Relaxed crystal structures

Cd8Zn24OTe31 (R3m), relaxed in r2SCAN:
{"group": "R3m", "cell": {"a": 17.456, "c": 21.417}, "sites": [["O", "3a", 0, 0, 0.0081], ["Cd", "3a", 0, 0, 0.8984], ["Cd", "3a", 0, 0, 0.3745], ["Cd", "9b", 0.8333, 0.1667, 0.0414], ["Cd", "9b", 0.1651, 0.8349, 0.2071], ["Zn", "9b", 0.0652, 0.9348, 0.0357], ["Zn", "9b", 0.9169, 0.0831, 0.2081], ["Zn", "9b", 0.9174, 0.0826, 0.7104], ["Zn", "9b", 0.7502, 0.2498, 0.8745], ["Zn", "18c", 0.2486, 0.2484, 0.8764], ["Zn", "18c", 0.0821, 0.4117, 0.0417], ["Te", "3a", 0, 0, 0.5045], ["Te", "9b", 0.8332, 0.1668, 0.1716], ["Te", "9b", 0.1666, 0.8334, 0.3386], ["Te", "9b", 0.0779, 0.9221, 0.1604], ["Te", "9b", 0.9167, 0.0833, 0.8357], ["Te", "9b", 0.9128, 0.0872, 0.3315], ["Te", "9b", 0.7468, 0.2532, 0.9983], ["Te", "18c", 0.237, 0.244, 0.9993], ["Te", "18c", 0.0786, 0.4185, 0.1653]]}

Cd7Zn24AlPTe31 (R3m), relaxed in HSEsol:
{"group": "R3m", "cell": {"a": 17.369, "c": 21.251}, "sites": [["P", "3a", 0, 0, 0.9971], ["Al", "3a", 0, 0, 0.8872], ["Cd", "3a", 0, 0, 0.3749], ["Cd", "9b", 0.834, 0.166, 0.0413], ["Cd", "9b", 0.1655, 0.8345, 0.2077], ["Zn", "9b", 0.0737, 0.9263, 0.0346], ["Zn", "9b", 0.9177, 0.0823, 0.2077], ["Zn", "9b", 0.9178, 0.0822, 0.7097], ["Zn", "9b", 0.7502, 0.2498, 0.8751], ["Zn", "18c", 0.2483, 0.2497, 0.877], ["Zn", "18c", 0.0829, 0.4153, 0.0418], ["Te", "3a", 0, 0, 0.5049], ["Te", "9b", 0.8336, 0.1664, 0.1713], ["Te", "9b", 0.1674, 0.8326, 0.3389], ["Te", "9b", 0.0794, 0.9206, 0.1611], ["Te", "9b", 0.919, 0.081, 0.8361], ["Te", "9b", 0.9135, 0.0865, 0.3317], ["Te", "9b", 0.7472, 0.2528, 0.999], ["Te", "18c", 0.2434, 0.2507, 0.9997], ["Te", "18c", 0.0784, 0.419, 0.1658]]}

Cd8Zn23InNTe31 (P1), relaxed in HSEsol:
{"group": "P1", "cell": {"a": 13.724, "b": 13.7, "c": 12.23, "alpha": 116.47, "beta": 89.93, "gamma": 113.58}, "sites": [["N", "1a", 0.0038, 0.0056, 0.0107], ["In", "1a", 0.1011, 0.1517, 0.9796], ["Cd", "1a", 0.8997, 0.8489, 0.8285], ["Cd", "1a", 0.3765, 0.0571, 0.9063], ["Cd", "1a", 0.8708, 0.3145, 0.0368], ["Cd", "1a", 0.3748, 0.5629, 0.1555], ["Cd", "1a", 0.8739, 0.8109, 0.279], ["Cd", "1a", 0.3723, 0.0639, 0.4021], ["Cd", "1a", 0.8772, 0.3074, 0.525], ["Cd", "1a", 0.375, 0.5638, 0.6586], ["Zn", "1a", 0.625, 0.4364, 0.0944], ["Zn", "1a", 0.1226, 0.6942, 0.2174], ["Zn", "1a", 0.6297, 0.9371, 0.3377], ["Zn", "1a", 0.1251, 0.188, 0.4662], ["Zn", "1a", 0.6288, 0.4425, 0.5978], ["Zn", "1a", 0.1252, 0.6893, 0.7211], ["Zn", "1a", 0.6286, 0.9397, 0.8453], ["Zn", "1a", 0.0947, 0.9533, 0.0754], ["Zn", "1a", 0.6316, 0.1847, 0.2171], ["Zn", "1a", 0.1225, 0.4392, 0.3472], ["Zn", "1a", 0.6293, 0.6894, 0.4742], ["Zn", "1a", 0.1216, 0.9327, 0.5924], ["Zn", "1a", 0.6236, 0.1869, 0.7159], ["Zn", "1a", 0.1253, 0.4362, 0.8458], ["Zn", "1a", 0.6263, 0.6897, 0.9697], ["Zn", "1a", 0.9061, 0.0483, 0.1228], ["Zn", "1a", 0.3777, 0.3092, 0.2839], ["Zn", "1a", 0.8755, 0.5668, 0.414], ["Zn", "1a", 0.3765, 0.8124, 0.5285], ["Zn", "1a", 0.8715, 0.0568, 0.6546], ["Zn", "1a", 0.3732, 0.3135, 0.7842], ["Zn", "1a", 0.8746, 0.5641, 0.906], ["Zn", "1a", 0.3693, 0.8153, 0.0312], ["Te", "1a", 0.5075, 0.254, 0.1328], ["Te", "1a", 0.0048, 0.5133, 0.2613], ["Te", "1a", 0.509, 0.757, 0.3824], ["Te", "1a", 0.0045, 0.0067, 0.5076], ["Te", "1a", 0.5023, 0.2581, 0.6327], ["Te", "1a", 0.0039, 0.5026, 0.7557], ["Te", "1a", 0.5026, 0.7595, 0.8857], ["Te", "1a", 0.2464, 0.3679, 0.1936], ["Te", "1a", 0.746, 0.6178, 0.3145], ["Te", "1a", 0.2458, 0.8699, 0.4387], ["Te", "1a", 0.7453, 0.1158, 0.5618], ["Te", "1a", 0.244, 0.3667, 0.6886], ["Te", "1a", 0.7512, 0.628, 0.8161], ["Te", "1a", 0.2348, 0.8717, 0.9438], ["Te", "1a", 0.7556, 0.1134, 0.0643], ["Te", "1a", 0.2376, 0.1211, 0.2984], ["Te", "1a", 0.7464, 0.3765, 0.4349], ["Te", "1a", 0.2458, 0.6291, 0.56], ["Te", "1a", 0.7529, 0.8757, 0.6925], ["Te", "1a", 0.2432, 0.1222, 0.8107], ["Te", "1a", 0.7445, 0.3773, 0.9319], ["Te", "1a", 0.2438, 0.628, 0.0603], ["Te", "1a", 0.7545, 0.8832, 0.1777], ["Te", "1a", 0.0034, 0.2398, 0.3565], ["Te", "1a", 0.5049, 0.4977, 0.4957], ["Te", "1a", 0.0008, 0.7526, 0.6314], ["Te", "1a", 0.5063, 0.9965, 0.7425], ["Te", "1a", -0.0001, 0.243, 0.8719], ["Te", "1a", 0.5054, 0.4981, 0.9947], ["Te", "1a", 0.0052, 0.7566, 0.1136], ["Te", "1a", 0.5046, 0.9971, 0.2434]]}

Cd7Zn24GaPTe31 (R3m), relaxed in HSEsol:
{"group": "R3m", "cell": {"a": 17.368, "c": 21.252}, "sites": [["P", "3a", 0, 0, 0.9981], ["Ga", "3a", 0, 0, 0.8885], ["Cd", "3a", 0, 0, 0.3749], ["Cd", "9b", 0.8339, 0.1661, 0.0412], ["Cd", "9b", 0.1656, 0.8344, 0.2078], ["Zn", "9b", 0.0741, 0.9259, 0.0347], ["Zn", "9b", 0.9177, 0.0823, 0.2077], ["Zn", "9b", 0.9179, 0.0821, 0.71], ["Zn", "9b", 0.7502, 0.2498, 0.875], ["Zn", "18c", 0.248, 0.2493, 0.8768], ["Zn", "18c", 0.0829, 0.4153, 0.0418], ["Te", "3a", 0, 0, 0.5048], ["Te", "9b", 0.8336, 0.1664, 0.1712], ["Te", "9b", 0.1674, 0.8326, 0.339], ["Te", "9b", 0.0795, 0.9205, 0.1611], ["Te", "9b", 0.9191, 0.0809, 0.8362], ["Te", "9b", 0.9135, 0.0865, 0.3316], ["Te", "9b", 0.7472, 0.2528, 0.999], ["Te", "18c", 0.2436, 0.2508, 0.9996], ["Te", "18c", 0.0783, 0.419, 0.1657]]}

Cd7Zn24GeSiTe31 (R3m), relaxed in r2SCAN:
{"group": "R3m", "cell": {"a": 17.547, "c": 21.45}, "sites": [["Si", "3a", 0, 0, 1.002], ["Ge", "3a", 0, 0, 0.8903], ["Cd", "3a", 0, 0, 0.3749], ["Cd", "9b", 0.8344, 0.1656, 0.041], ["Cd", "9b", 0.1655, 0.8345, 0.2082], ["Zn", "9b", 0.0753, 0.9247, 0.0329], ["Zn", "9b", 0.9183, 0.0817, 0.2075], ["Zn", "9b", 0.9183, 0.0817, 0.7087], ["Zn", "9b", 0.7502, 0.2498, 0.875], ["Zn", "18c", 0.2484, 0.251, 0.8776], ["Zn", "18c", 0.0832, 0.4165, 0.0418], ["Te", "3a", 0, 0, 0.5052], ["Te", "9b", 0.834, 0.166, 0.1713], ["Te", "9b", 0.1677, 0.8323, 0.3397], ["Te", "9b", 0.0797, 0.9203, 0.1611], ["Te", "9b", 0.9191, 0.0809, 0.8358], ["Te", "9b", 0.9135, 0.0865, 0.3316], ["Te", "9b", 0.7473, 0.2527, 0.9989], ["Te", "18c", 0.2453, 0.2532, 0.9997], ["Te", "18c", 0.0781, 0.4193, 0.1657]]}

MgCd7Zn24Te31S (R3m), relaxed in HSEsol:
{"group": "R3m", "cell": {"a": 17.381, "c": 21.308}, "sites": [["S", "3a", 0, 0, 0.0052], ["Mg", "3a", 0, 0, 0.8893], ["Cd", "3a", 0, 0, 0.3748], ["Cd", "9b", 0.8332, 0.1668, 0.0417], ["Cd", "9b", 0.166, 0.834, 0.2079], ["Zn", "9b", 0.0762, 0.9238, 0.039], ["Zn", "9b", 0.9167, 0.0833, 0.2082], ["Zn", "9b", 0.9171, 0.0829, 0.7098], ["Zn", "9b", 0.7501, 0.2499, 0.8748], ["Zn", "18c", 0.249, 0.2484, 0.8751], ["Zn", "18c", 0.0827, 0.4145, 0.0416], ["Te", "3a", 0, 0, 0.5044], ["Te", "9b", 0.8332, 0.1668, 0.1713], ["Te", "9b", 0.1668, 0.8332, 0.3382], ["Te", "9b", 0.0793, 0.9207, 0.1631], ["Te", "9b", 0.9166, 0.0834, 0.8341], ["Te", "9b", 0.9134, 0.0866, 0.3317], ["Te", "9b", 0.7469, 0.2531, 0.9984], ["Te", "18c", 0.243, 0.2492, 0.9986], ["Te", "18c", 0.0795, 0.4191, 0.1652]]}

Cd7Zn24AlPTe31 (Cm), relaxed in HSEsol:
{"group": "Cm", "cell": {"a": 17.36, "b": 17.369, "c": 12.272, "beta": 89.94}, "sites": [["P", "2a", -0.0001, 0, 0.9962], ["Al", "2a", 0.1105, 0, 0.8867], ["Zn", "2a", 0.8891, 0, 0.8865], ["Cd", "2a", 0.3751, 0, 0.8743], ["Cd", "4b", 0.124, 0.2512, 0.8776], ["Cd", "2a", 0.8747, 0, 0.3728], ["Cd", "2a", 0.3749, 0, 0.3747], ["Cd", "4b", 0.1248, 0.2492, 0.3735], ["Zn", "2a", 0.6293, 0, 0.8762], ["Zn", "4b", 0.3759, 0.2531, 0.8751], ["Zn", "2a", 0.1248, 0, 0.3727], ["Zn", "2a", 0.6254, 0, 0.3743], ["Zn", "4b", 0.3755, 0.2517, 0.3731], ["Zn", "4b", 0.0001, 0.1105, 0.1078], ["Zn", "4b", 0.248, 0.1264, 0.1262], ["Zn", "4b", 0.5003, 0.1262, 0.1244], ["Zn", "4b", 0.7523, 0.1226, 0.1234], ["Zn", "4b", 0.9964, 0.1234, 0.6274], ["Zn", "4b", 0.2508, 0.1244, 0.6257], ["Zn", "4b", 0.5001, 0.1253, 0.6248], ["Zn", "4b", 0.752, 0.1237, 0.628], ["Te", "2a", 0.5058, 0, 0.0041], ["Te", "4b", 0.2548, 0.2506, 0.0045], ["Te", "2a", 0.241, 0, 0.0022], ["Te", "2a", 0.7556, 0, -0.0032], ["Te", "4b", 0.9949, 0.247, 0.0065], ["Te", "2a", 0.0044, 0, 0.5042], ["Te", "2a", 0.5046, 0, 0.5045], ["Te", "4b", 0.2547, 0.2506, 0.5059], ["Te", "2a", 0.2447, 0, 0.5046], ["Te", "2a", 0.7457, 0, 0.5045], ["Te", "4b", 0.9953, 0.2486, 0.5059], ["Te", "4b", 0.1217, 0.1195, 0.2419], ["Te", "4b", 0.3744, 0.1296, 0.2446], ["Te", "4b", 0.6262, 0.1203, 0.2439], ["Te", "4b", 0.8783, 0.1284, 0.241], ["Te", "4b", 0.1235, 0.1183, 0.7495], ["Te", "4b", 0.3751, 0.1311, 0.7467], ["Te", "4b", 0.6252, 0.1206, 0.7455], ["Te", "4b", 0.8751, 0.1215, 0.7545]]}
